Relaxed surfaces of RbTe3La4As2 (R3m)

Miller indices refer to the conventional cell with roughly a = 4.5 Å, c = 58.8 Å. A slab's termination, or an adsorbate's site, needn't be the most stable one. Unless it was free, the lattice is the bulk crystal's, which may come from another functional.

A (11-20) slab with La4RbTe7 beyond the crystal's formula (8 As, 20 La, 5 Rb and 19 Te atoms), relaxed in r2SCAN:
52
Lattice="7.8375 0 0 2.6125 19.6243 0 0 0 29.4749" pbc="T T F"
Te 2.694 2.932 7.48
Te 7.673 6.47 7.919
La 5.255 4.524 7.975
Rb 3.669 0.057 9.523
La 1.35 4.416 9.847
Te 3.96 16.608 9.859
Te 6.523 2.574 10.014
Te 3.996 6.331 10.195
La 6.709 8.413 10.33
La 9.353 14.969 10.439
As 8.963 10.108 10.544
Te 7.737 17.058 12.095
Rb 2.617 19.524 12.062
Te 2.607 2.546 12.3
La 5.276 4.292 12.446
Te 7.948 6.246 12.431
La 2.697 8.486 12.351
As 5.334 9.929 12.57
La 4.993 15.357 12.629
La 7.877 11.656 12.711
As 2.534 13.637 12.669
Te 6.596 2.443 14.737
La 1.394 4.251 14.737
Te 3.946 6.27 14.737
La 6.581 8.284 14.737
As 1.4 9.921 14.737
La 3.955 11.75 14.737
As 6.407 13.635 14.737
La 8.929 15.322 14.737
Te 3.756 17.346 14.737
Rb 6.568 19.608 14.737
La 7.877 11.656 16.764
As 2.534 13.637 16.806
La 4.993 15.357 16.846
As 5.334 9.929 16.905
La 5.276 4.292 17.029
Te 7.948 6.246 17.044
La 2.697 8.486 17.124
Te 2.607 2.546 17.174
Te 7.737 17.058 17.379
Rb 2.617 19.524 17.413
As 8.963 10.108 18.931
La 9.353 14.969 19.036
La 6.709 8.413 19.145
Te 3.996 6.331 19.28
Te 6.523 2.574 19.461
La 1.35 4.416 19.628
Te 3.96 16.608 19.616
Rb 3.669 0.057 19.952
La 5.255 4.524 21.499
Te 7.673 6.47 21.556
Te 2.694 2.932 21.995

A (11-20) slab with La4Te6 beyond the crystal's formula (8 As, 20 La, 4 Rb and 18 Te atoms), relaxed in r2SCAN:
50
Lattice="7.8375 0 0 2.6125 19.6243 0 0 0 27.2124" pbc="T T F"
Te 2.797 2.978 7.474
Te 7.901 16.381 7.55
Te 7.792 6.488 7.914
La 5.357 4.538 8
La 5.298 15.101 8.183
Rb 6.549 19.575 9.348
La 1.465 4.398 9.865
Te 6.626 2.592 10.027
Te 3.741 17.039 9.957
Te 4.092 6.338 10.231
As 6.274 13.545 10.334
La 6.85 8.306 10.35
La 8.833 15.31 10.378
As 1.368 10.023 10.476
La 3.763 11.738 10.646
Rb 7.818 0.024 12.294
Te 2.672 2.536 12.324
As 5.257 9.948 12.441
Te 7.607 17.307 12.406
La 5.342 4.236 12.468
Te 7.977 6.201 12.462
La 2.676 8.342 12.514
La 7.739 11.774 12.475
As 2.446 13.607 12.506
La 4.988 15.331 12.499
La 1.423 4.236 14.744
La 6.594 8.342 14.699
La 3.821 11.774 14.738
As 6.365 13.607 14.706
La 8.907 15.331 14.714
Te 4.058 6.201 14.75
As 1.338 9.948 14.771
Te 3.688 17.307 14.806
Rb 3.899 0.024 14.919
Te 6.59 2.536 14.889
La 7.681 11.738 16.567
As 5.286 10.023 16.736
La 4.915 15.31 16.834
La 2.931 8.306 16.862
As 2.355 13.545 16.879
Te 8.01 6.338 16.981
Te 2.707 2.592 17.186
La 5.384 4.398 17.347
Te 7.659 17.039 17.255
Rb 2.631 19.575 17.864
La 9.217 15.101 19.03
La 1.438 4.538 19.212
Te 3.873 6.488 19.299
Te 6.716 2.978 19.738
Te 3.982 16.381 19.662

A (11-20) slab with La4Rb2Te6 beyond the crystal's formula (8 As, 20 La, 6 Rb and 18 Te atoms), relaxed in r2SCAN:
52
Lattice="7.8375 0 0 2.6125 19.6243 0 0 0 27.2124" pbc="T T F"
Rb 7.831 0.017 7.539
Te 2.734 2.706 7.579
Te 7.905 16.7 7.631
Te 7.71 6.354 7.889
La 5.222 4.5 8.086
La 5.359 15.19 8.249
Rb 6.526 19.608 9.828
La 1.401 4.382 9.939
Te 6.599 2.509 10.03
Te 3.78 17.16 9.99
Te 4.018 6.359 10.213
La 6.855 8.289 10.337
As 6.369 13.564 10.302
La 8.924 15.287 10.357
As 1.372 10.017 10.457
La 3.775 11.752 10.6
Te 2.651 2.525 12.35
Rb 7.809 0.04 12.424
As 5.27 9.958 12.422
Te 7.696 17.251 12.437
La 5.309 4.296 12.488
Te 7.962 6.211 12.453
La 2.672 8.337 12.527
La 7.773 11.771 12.48
As 2.494 13.6 12.51
La 5.062 15.285 12.512
La 1.39 4.296 14.724
La 6.591 8.337 14.686
La 3.854 11.771 14.732
As 6.412 13.6 14.703
La 8.981 15.285 14.7
Rb 3.89 0.04 14.788
Te 4.044 6.211 14.76
As 1.351 9.958 14.791
Te 3.777 17.251 14.776
Te 6.57 2.525 14.863
La 7.694 11.752 16.613
As 5.291 10.017 16.755
La 2.937 8.289 16.875
As 2.45 13.564 16.911
La 5.005 15.287 16.855
Te 7.937 6.359 16.999
Te 2.68 2.509 17.183
Te 7.699 17.16 17.222
La 5.32 4.382 17.273
Rb 10.445 19.608 17.384
La 9.277 15.19 18.963
La 1.303 4.5 19.126
Te 3.792 6.354 19.323
Te 6.653 2.706 19.633
Te 3.986 16.7 19.581
Rb 3.913 0.017 19.674

A (11-20) slab with La6Rb3Te9 beyond the crystal's formula (18 As, 42 La, 12 Rb and 36 Te atoms), relaxed in r2SCAN:
108
Lattice="7.8375 0 0 -2.6125 39.2485 0 0 0 27.2124" pbc="T T F"
Rb 7.804 0.02 7.544
Rb 2.571 19.516 7.529
Te 2.686 2.735 7.562
Te -0.142 16.794 7.588
Te 5.344 22.355 7.582
Te 2.658 36.345 7.634
Te -0.192 6.414 7.88
Te 2.48 25.997 7.898
La 5.192 4.502 8.067
La 0.003 24.119 8.082
As 2.718 13.354 8.247
La 5.156 15.118 8.234
La 0.115 34.829 8.254
La 0.379 11.786 8.384
Rb 3.878 0.002 9.835
Rb -1.283 19.583 9.819
La 1.355 4.398 9.932
La 4.014 24.009 9.927
Te 6.563 2.518 10.017
Te 1.38 22.14 10.037
Te -1.464 36.8 9.993
La 1.233 15.311 10.142
Te 3.853 17.212 10.095
Te 3.963 6.354 10.182
As 6.524 13.452 10.222
Te -1.203 25.985 10.216
La 1.623 27.927 10.339
As 1.13 33.203 10.304
La 6.721 8.211 10.408
As 1.335 9.992 10.362
La 3.683 34.924 10.359
La 3.834 11.795 10.545
As 3.978 29.654 10.457
La -1.46 31.392 10.6
Te 2.616 2.543 12.341
Te 5.262 22.171 12.348
Rb 7.782 0.058 12.429
Te -0.068 17.196 12.417
As 0.039 29.595 12.422
Te 2.452 36.893 12.435
La 5.281 4.314 12.482
Te 0.12 6.205 12.465
La 2.665 8.303 12.519
As 5.273 9.918 12.481
As 2.557 13.602 12.53
La 5.155 15.291 12.541
Rb 2.6 19.642 12.474
La 0.086 23.92 12.486
Te 2.736 25.846 12.455
La 5.281 27.98 12.524
La 2.538 31.411 12.481
As 5.094 33.239 12.51
La -0.178 34.925 12.514
La -0.019 11.728 12.552
La 1.362 4.314 14.73
Te 4.038 6.205 14.747
La 6.584 8.303 14.693
As 1.355 9.918 14.731
La 3.9 11.728 14.661
As 6.476 13.602 14.682
La 1.236 15.291 14.671
Rb 6.519 19.642 14.738
La 4.005 23.92 14.727
La 1.362 27.98 14.688
La -1.381 31.411 14.731
As 1.176 33.239 14.702
La 3.74 34.925 14.698
Rb 3.863 0.058 14.783
Te 3.851 17.196 14.795
Te -1.183 25.846 14.757
As 3.957 29.595 14.79
Te -1.467 36.893 14.777
Te 6.535 2.543 14.872
Te 1.343 22.171 14.865
La 2.459 31.392 16.613
La -0.084 11.795 16.667
La 2.802 8.211 16.804
As 0.059 29.654 16.755
As 5.254 9.992 16.851
La 5.542 27.927 16.874
As 5.049 33.203 16.909
La -0.236 34.924 16.853
Te 0.044 6.354 17.031
As 2.605 13.452 16.99
Te 2.716 25.985 16.996
La 5.151 15.311 17.07
Te -0.065 17.212 17.117
Te 2.644 2.518 17.196
Te 5.299 22.14 17.175
Te 2.454 36.8 17.219
La 5.274 4.398 17.28
La 0.096 24.009 17.285
Rb 7.797 0.002 17.378
Rb 2.635 19.583 17.394
La 4.298 11.786 18.829
As 6.637 13.354 18.965
La 1.237 15.118 18.978
La 4.034 34.829 18.958
La 1.273 4.502 19.145
La 3.922 24.119 19.13
Te 3.727 6.414 19.333
Te -1.439 25.997 19.314
Te 3.776 16.794 19.625
Te 1.425 22.355 19.63
Te -1.261 36.345 19.579
Rb 3.885 0.02 19.668
Te 6.605 2.735 19.651
Rb 6.489 19.516 19.683

A (11-20) slab with La4RbTe5 beyond the crystal's formula (8 As, 20 La, 5 Rb and 17 Te atoms), relaxed in r2SCAN:
50
Lattice="7.8375 0 0 2.6125 19.6243 0 0 0 29.4749" pbc="T T F"
Te 2.777 2.917 7.523
Te 7.75 6.489 7.923
La 5.32 4.546 8.019
Rb 3.916 0.206 9.706
La 1.425 4.419 9.891
Te 6.618 2.583 10.028
Te 4.035 6.374 10.189
La 6.801 8.272 10.415
As 9.148 10.055 10.516
La 3.617 11.677 10.663
Te 7.523 17.056 12.125
Te 2.627 2.503 12.302
Rb 10.284 19.578 12.28
La 5.285 4.3 12.461
Te 7.956 6.197 12.484
As 5.261 9.977 12.451
La 2.684 8.291 12.563
As 2.555 13.53 12.577
La 7.89 11.677 12.708
La 5.067 15.215 12.734
Te 6.588 2.421 14.737
La 1.414 4.238 14.737
Te 4.014 6.201 14.737
La 6.544 8.29 14.737
As 1.318 9.908 14.737
La 3.927 11.695 14.737
As 6.439 13.575 14.737
La 8.963 15.278 14.737
Te 3.698 17.243 14.737
Rb 6.511 19.522 14.737
La 5.067 15.215 16.741
La 7.89 11.677 16.767
La 2.684 8.291 16.912
As 2.555 13.53 16.898
La 5.285 4.3 17.014
Te 7.956 6.197 16.99
As 5.261 9.977 17.024
Te 2.627 2.503 17.173
Rb 10.284 19.578 17.194
Te 7.523 17.056 17.35
La 3.617 11.677 18.812
As 9.148 10.055 18.959
La 6.801 8.272 19.06
Te 4.035 6.374 19.286
Te 6.618 2.583 19.447
La 1.425 4.419 19.583
Rb 3.916 0.206 19.769
La 5.32 4.546 21.455
Te 7.75 6.489 21.552
Te 2.777 2.917 21.952

A (11-20) slab with La2RbTe3 beyond the crystal's formula (8 As, 18 La, 5 Rb and 15 Te atoms), relaxed in r2SCAN:
46
Lattice="7.8375 0 0 2.6125 19.6243 0 0 0 24.9499" pbc="T T F"
Te 2.692 2.715 7.608
Te 7.663 16.87 7.612
Rb 10.381 19.514 7.551
Te 7.661 6.372 7.87
La 5.204 4.464 8.093
As 2.694 13.407 8.226
La 5.133 15.162 8.224
La 8.192 11.825 8.35
La 1.367 4.377 9.945
Rb 6.512 19.616 9.913
Te 6.573 2.508 10.08
La 9.047 15.344 10.149
Te 3.841 17.23 10.135
Te 3.974 6.351 10.194
As 6.504 13.491 10.202
As 1.341 10 10.296
La 6.73 8.21 10.362
La 3.828 11.804 10.486
Rb 7.821 0.032 12.475
Te 2.573 2.644 12.475
La 5.246 4.329 12.475
Te 7.972 6.194 12.475
La 2.647 8.359 12.475
As 5.286 9.89 12.475
La 7.776 11.728 12.475
As 2.538 13.634 12.475
La 5.157 15.262 12.475
Te 7.742 17.2 12.475
La 3.828 11.804 14.464
La 6.73 8.21 14.588
As 1.341 10 14.654
As 6.504 13.491 14.748
Te 3.974 6.351 14.756
La 9.047 15.344 14.801
Te 3.841 17.23 14.815
Te 6.573 2.508 14.87
La 1.367 4.377 15.005
Rb 6.512 19.616 15.037
La 8.192 11.825 16.6
As 2.694 13.407 16.723
La 5.133 15.162 16.726
La 5.204 4.464 16.857
Te 7.661 6.372 17.08
Te 2.692 2.715 17.342
Te 7.663 16.87 17.338
Rb 10.381 19.514 17.399

A (11-20) slab with La8Rb2Te10 beyond the crystal's formula (6 As, 20 La, 5 Rb and 19 Te atoms), relaxed in r2SCAN:
50
Lattice="7.8375 0 0 2.6125 19.6243 0 0 0 29.4749" pbc="T T F"
Te 2.725 3.075 7.498
La 5.307 4.596 8.05
Te 7.695 6.634 8.017
Rb 3.651 0.136 9.573
La 1.37 4.445 9.929
Te 3.979 16.628 9.904
Te 6.565 2.591 10.023
Te 3.963 6.419 10.235
La 6.562 8.212 10.516
La 9.257 15.151 10.494
Rb 2.628 19.523 12.162
Te 2.628 2.534 12.286
Te 7.684 17.125 12.257
La 5.295 4.312 12.485
Te 7.966 6.222 12.504
As 5.271 9.971 12.498
La 2.749 8.31 12.647
As 2.465 13.533 12.557
La 5.025 15.204 12.585
La 7.812 11.68 12.727
Rb 3.882 0.011 14.737
Te 6.609 2.387 14.737
La 1.393 4.244 14.737
Te 3.997 6.232 14.737
La 6.603 8.317 14.737
As 1.353 9.992 14.737
La 3.904 11.706 14.737
As 6.438 13.478 14.737
La 8.968 15.22 14.737
Te 3.806 17.159 14.737
La 7.812 11.68 16.748
La 2.749 8.31 16.827
As 2.465 13.533 16.918
La 5.025 15.204 16.889
La 5.295 4.312 16.99
Te 7.966 6.222 16.971
As 5.271 9.971 16.977
Te 2.628 2.534 17.189
Te 7.684 17.125 17.218
Rb 2.628 19.523 17.313
La 6.562 8.212 18.959
La 9.257 15.151 18.981
Te 3.963 6.419 19.239
Te 6.565 2.591 19.452
La 1.37 4.445 19.546
Te 3.979 16.628 19.571
Rb 3.651 0.136 19.902
La 5.307 4.596 21.425
Te 7.695 6.634 21.458
Te 2.725 3.075 21.977

A (11-20) slab with As2La2Te2 beyond the crystal's formula (10 As, 18 La, 4 Rb and 14 Te atoms), relaxed in r2SCAN:
46
Lattice="7.8375 0 0 2.6125 19.6243 0 0 0 27.2124" pbc="T T F"
Te 8.059 6.423 7.896
La 2.66 8.455 8.24
As 5.016 9.967 8.288
Rb 6.419 19.531 9.822
Te 3.68 16.969 9.894
Te 6.577 2.575 10.024
La 6.62 8.421 10.037
La 1.191 4.477 10.078
Te 3.964 6.276 10.233
As 1.457 9.958 10.405
La 4.139 11.785 10.35
La 8.971 15.267 10.49
As 6.57 13.565 10.577
Rb 10.432 19.599 12.237
Te 2.589 2.53 12.327
La 5.274 4.153 12.332
La 5.071 15.401 12.328
As 2.558 13.587 12.446
Te 7.69 17.308 12.437
Te 7.903 6.208 12.487
La 2.723 8.36 12.513
As 5.318 9.931 12.492
La 7.905 11.813 12.492
Te 3.985 6.208 14.726
La 6.641 8.36 14.699
As 1.399 9.931 14.721
La 3.986 11.813 14.72
As 6.476 13.587 14.766
Te 3.771 17.308 14.776
Te 6.507 2.53 14.885
La 1.355 4.153 14.881
La 8.989 15.401 14.884
Rb 6.513 19.599 14.975
As 2.652 13.565 16.635
La 5.052 15.267 16.723
As 5.375 9.958 16.807
La 8.058 11.785 16.862
Te 7.883 6.276 16.98
La 5.11 4.477 17.134
Te 2.658 2.575 17.188
La 2.701 8.421 17.176
Te 7.598 16.969 17.319
Rb 10.337 19.531 17.39
As 8.935 9.967 18.925
La 6.579 8.455 18.972
Te 4.14 6.423 19.317

A (11-20) slab with As4La10Te10 beyond the crystal's formula (10 As, 22 La, 3 Rb and 19 Te atoms), relaxed in r2SCAN:
54
Lattice="7.8375 0 0 2.6125 19.6243 0 0 0 29.4749" pbc="T T F"
Te 2.745 3.341 7.259
La 5.401 4.603 7.881
Te 7.77 6.658 7.886
Te 3.67 15.271 9.343
La 1.489 4.51 9.754
Te 6.665 2.688 9.937
Te 4.166 6.384 10.207
La 6.89 8.465 10.283
La 8.687 15.04 10.439
As 1.455 10.072 10.526
La 3.776 12.05 10.456
As 6.462 13.248 10.553
Rb 2.722 19.481 11.858
Te 2.612 2.665 12.273
Te 7.617 17.254 12.324
La 5.346 4.216 12.358
Te 7.946 6.288 12.447
La 5.014 15.257 12.405
La 2.729 8.362 12.461
As 5.243 9.963 12.503
La 7.771 11.739 12.647
As 2.414 13.561 12.675
Rb 3.829 0.073 14.737
Te 6.64 2.459 14.737
La 1.424 4.241 14.737
Te 4.058 6.178 14.737
La 6.586 8.347 14.737
As 1.368 9.838 14.737
La 3.854 11.798 14.737
As 6.343 13.625 14.737
La 8.914 15.398 14.737
Te 3.756 17.229 14.737
La 7.771 11.739 16.828
As 2.414 13.561 16.8
Te 7.946 6.288 17.028
La 2.729 8.362 17.014
As 5.243 9.963 16.971
La 5.346 4.216 17.117
La 5.014 15.257 17.07
Te 2.612 2.665 17.202
Te 7.617 17.254 17.151
Rb 2.722 19.481 17.617
As 1.455 10.072 18.949
As 6.462 13.248 18.922
La 3.776 12.05 19.019
La 8.687 15.04 19.036
La 6.89 8.465 19.192
Te 4.166 6.384 19.268
Te 6.665 2.688 19.538
La 1.489 4.51 19.721
Te 3.67 15.271 20.132
La 5.401 4.603 21.594
Te 7.77 6.658 21.589
Te 2.745 3.341 22.215

A (11-20) slab with As2La4Te2 beyond the crystal's formula (10 As, 20 La, 4 Rb and 14 Te atoms), relaxed in r2SCAN:
48
Lattice="7.8375 0 0 2.6125 19.6243 0 0 0 27.2124" pbc="T T F"
Te 8.122 6.545 7.892
As 5.194 10.113 8.247
La 2.784 8.392 8.334
La 7.542 11.681 8.402
Te 3.744 16.935 9.878
Rb 6.454 19.571 9.879
Te 6.579 2.593 10.017
La 1.169 4.522 10.122
Te 3.989 6.253 10.233
La 6.602 8.306 10.255
As 1.352 10.066 10.269
As 6.573 13.532 10.313
La 4.026 11.722 10.526
La 9.072 15.276 10.582
Rb 7.831 -0.001 12.221
Te 2.606 2.536 12.307
La 5.112 15.325 12.35
La 5.3 4.193 12.372
Te 7.902 6.234 12.522
La 2.666 8.343 12.516
As 5.276 9.947 12.522
La 7.86 11.748 12.547
Te 7.706 17.286 12.481
As 2.558 13.611 12.56
Te 3.983 6.234 14.691
La 6.585 8.343 14.697
As 1.357 9.947 14.691
La 3.942 11.748 14.665
As 6.476 13.611 14.653
Te 3.788 17.286 14.732
La 1.381 4.193 14.84
Te 6.525 2.536 14.906
La 9.03 15.325 14.863
Rb 3.913 -0.001 14.991
La 5.153 15.276 16.63
La 7.945 11.722 16.687
As 5.271 10.066 16.944
As 2.655 13.532 16.899
Te 7.908 6.253 16.98
La 2.683 8.306 16.958
La 5.088 4.522 17.09
Te 2.66 2.593 17.196
Te 7.662 16.935 17.334
Rb 10.373 19.571 17.334
La 3.623 11.681 18.81
La 6.702 8.392 18.878
As 9.113 10.113 18.966
Te 4.203 6.545 19.321

A (11-20) slab (10 As, 20 La, 5 Rb and 15 Te atoms), relaxed in r2SCAN:
50
Lattice="7.8375 0 0 2.6125 19.6243 0 0 0 24.9499" pbc="T T F"
Rb 10.211 19.407 7.466
Te 2.938 2.806 7.588
Te 7.477 16.836 7.574
Te 8.032 6.394 7.893
La 5.44 4.502 8.12
As 5.276 10.013 8.218
As 2.454 13.46 8.223
La 4.94 15.125 8.181
La 2.83 8.433 8.295
La 7.804 11.804 8.357
Rb 6.498 19.598 9.861
La 1.523 4.279 10.021
Te 6.704 2.458 10.054
La 8.947 15.361 10.133
Te 3.741 17.262 10.077
Te 4.061 6.291 10.269
La 6.619 8.337 10.251
As 1.333 10.001 10.294
La 3.857 11.796 10.33
As 6.398 13.593 10.285
Rb 7.81 0.011 12.475
Te 2.733 2.525 12.475
La 5.393 4.286 12.475
Te 8.023 6.178 12.475
La 2.716 8.302 12.475
As 5.288 9.964 12.475
La 7.81 11.797 12.475
As 2.48 13.661 12.475
La 5.035 15.366 12.475
Te 7.644 17.267 12.475
La 3.857 11.796 14.62
Te 4.061 6.291 14.681
La 6.619 8.337 14.699
As 1.333 10.001 14.656
As 6.398 13.593 14.665
La 8.947 15.361 14.817
Te 6.704 2.458 14.896
La 1.523 4.279 14.929
Te 3.741 17.262 14.873
Rb 6.498 19.598 15.089
La 7.804 11.804 16.593
La 2.83 8.433 16.655
As 5.276 10.013 16.732
As 2.454 13.46 16.727
La 5.44 4.502 16.83
La 4.94 15.125 16.769
Te 8.032 6.394 17.057
Te 2.938 2.806 17.362
Te 7.477 16.836 17.376
Rb 10.211 19.407 17.484

A (11-20) slab with As2La4Rb2Te2 beyond the crystal's formula (10 As, 20 La, 6 Rb and 14 Te atoms), relaxed in r2SCAN:
50
Lattice="7.8375 0 0 2.6125 19.6243 0 0 0 27.2124" pbc="T T F"
Rb 7.742 0.04 7.785
Te 8.14 6.5 7.867
As 5.208 10.108 8.242
La 2.784 8.401 8.348
La 7.57 11.679 8.417
Te 3.703 17.085 9.784
Te 6.592 2.509 9.955
La 1.184 4.581 10.179
Te 4.001 6.234 10.204
Rb 6.442 19.581 10.224
La 6.603 8.296 10.261
As 1.348 10.051 10.283
As 6.56 13.542 10.321
La 4.026 11.714 10.517
La 9.083 15.21 10.556
Te 2.606 2.549 12.331
Rb 7.807 0.018 12.363
La 5.308 4.255 12.384
La 5.146 15.266 12.372
Te 7.905 6.25 12.546
La 2.665 8.326 12.511
As 5.273 9.942 12.521
Te 7.736 17.233 12.481
La 7.864 11.742 12.553
As 2.562 13.611 12.561
Te 3.986 6.25 14.667
La 6.584 8.326 14.702
As 1.354 9.942 14.691
La 3.945 11.742 14.66
As 6.48 13.611 14.652
Te 3.817 17.233 14.731
Rb 3.888 0.018 14.85
La 1.389 4.255 14.829
La 9.065 15.266 14.841
Te 6.525 2.549 14.882
La 7.945 11.714 16.696
La 5.164 15.21 16.657
As 5.266 10.051 16.93
As 2.641 13.542 16.891
La 5.103 4.581 17.034
Te 7.92 6.234 17.009
La 2.684 8.296 16.952
Rb 10.36 19.581 16.988
Te 2.673 2.509 17.257
Te 7.622 17.085 17.428
La 3.651 11.679 18.795
La 6.703 8.401 18.865
As 9.127 10.108 18.97
Te 4.222 6.5 19.345
Rb 3.823 0.04 19.427

A (11-20) slab with La2RbTe beyond the crystal's formula (10 As, 22 La, 6 Rb and 16 Te atoms), relaxed in r2SCAN:
54
Lattice="7.8375 0 0 2.6125 19.6243 0 0 0 27.2124" pbc="T T F"
Rb 0.337 0.23 7.608
Te 2.888 2.741 7.569
Te 7.908 6.427 7.833
La 5.347 4.549 8.137
As 5.099 10.07 8.229
La 2.682 8.359 8.359
La 7.462 11.624 8.417
Te 3.634 17.046 9.793
Rb 3.82 0.032 10.008
Te 6.639 2.474 10.031
La 1.444 4.347 9.991
Te 3.987 6.3 10.318
La 6.544 8.297 10.288
As 9.134 10.032 10.296
As 6.5 13.523 10.311
La 3.964 11.678 10.526
La 9.011 15.226 10.558
Te 2.66 2.485 12.394
Te 7.948 6.195 12.433
La 5.07 15.286 12.354
Rb 10.436 19.596 12.351
La 5.307 4.295 12.47
La 2.649 8.289 12.528
As 5.23 9.945 12.543
La 7.807 11.736 12.547
Te 7.669 17.242 12.463
As 2.505 13.61 12.552
La 1.388 4.295 14.742
La 6.568 8.289 14.684
As 9.149 9.945 14.67
La 3.889 11.736 14.666
As 6.423 13.61 14.66
Te 3.751 17.242 14.75
Te 6.579 2.485 14.818
Te 4.03 6.195 14.779
La 8.989 15.286 14.858
Rb 6.518 19.596 14.862
La 7.882 11.678 16.687
La 5.092 15.226 16.654
Te 7.905 6.3 16.895
La 2.625 8.297 16.925
As 5.215 10.032 16.916
As 2.581 13.523 16.902
Rb 7.739 0.032 17.205
Te 2.72 2.474 17.181
La 5.363 4.347 17.221
Te 7.553 17.046 17.419
La 3.543 11.624 18.795
La 6.601 8.359 18.854
As 9.017 10.07 18.983
La 1.428 4.549 19.075
Te 3.989 6.427 19.38
Rb 4.256 0.23 19.604
Te 6.807 2.741 19.643

A (11-20) slab with La4Rb3Te5 beyond the crystal's formula (8 As, 20 La, 7 Rb and 17 Te atoms), relaxed in r2SCAN:
52
Lattice="7.8375 0 0 2.6125 19.6243 0 0 0 29.4749" pbc="T T F"
Te 7.84 16.616 7.617
Rb 10.107 19.362 7.66
La 5.315 15.075 8.36
Te 6.689 2.631 9.8
Te 3.849 17.191 10.029
Rb 6.642 19.52 10
Te 3.773 6.371 10.134
La 9.049 15.202 10.323
La 1.324 4.485 10.443
As 6.501 13.488 10.41
La 4.055 11.826 10.607
La 5.315 4.41 12.221
Rb 7.79 0.12 12.391
Te 2.712 2.504 12.378
Te 7.882 6.415 12.446
Te 7.809 17.183 12.415
As 5.241 10.056 12.549
As 2.569 13.545 12.485
La 2.808 8.234 12.636
La 5.14 15.3 12.584
La 7.732 11.824 12.694
Rb 3.956 0.02 14.737
Te 6.512 2.692 14.737
La 1.368 4.41 14.737
Te 4.092 6.222 14.737
La 6.572 8.41 14.737
As 1.351 9.945 14.737
La 3.84 11.777 14.737
As 6.481 13.61 14.737
La 9.1 15.269 14.737
Te 3.827 17.288 14.737
La 2.808 8.234 16.839
La 7.732 11.824 16.781
As 5.241 10.056 16.926
La 5.14 15.3 16.891
Te 7.882 6.415 17.028
As 2.569 13.545 16.99
Rb 7.79 0.12 17.084
Te 2.712 2.504 17.097
Te 7.809 17.183 17.06
La 5.315 4.41 17.254
La 4.055 11.826 18.868
La 1.324 4.485 19.032
As 6.501 13.488 19.064
La 9.049 15.202 19.152
Te 3.773 6.371 19.341
Te 3.849 17.191 19.446
Rb 6.642 19.52 19.475
Te 6.689 2.631 19.674
La 5.315 15.075 21.114
Rb 10.107 19.362 21.815
Te 7.84 16.616 21.858
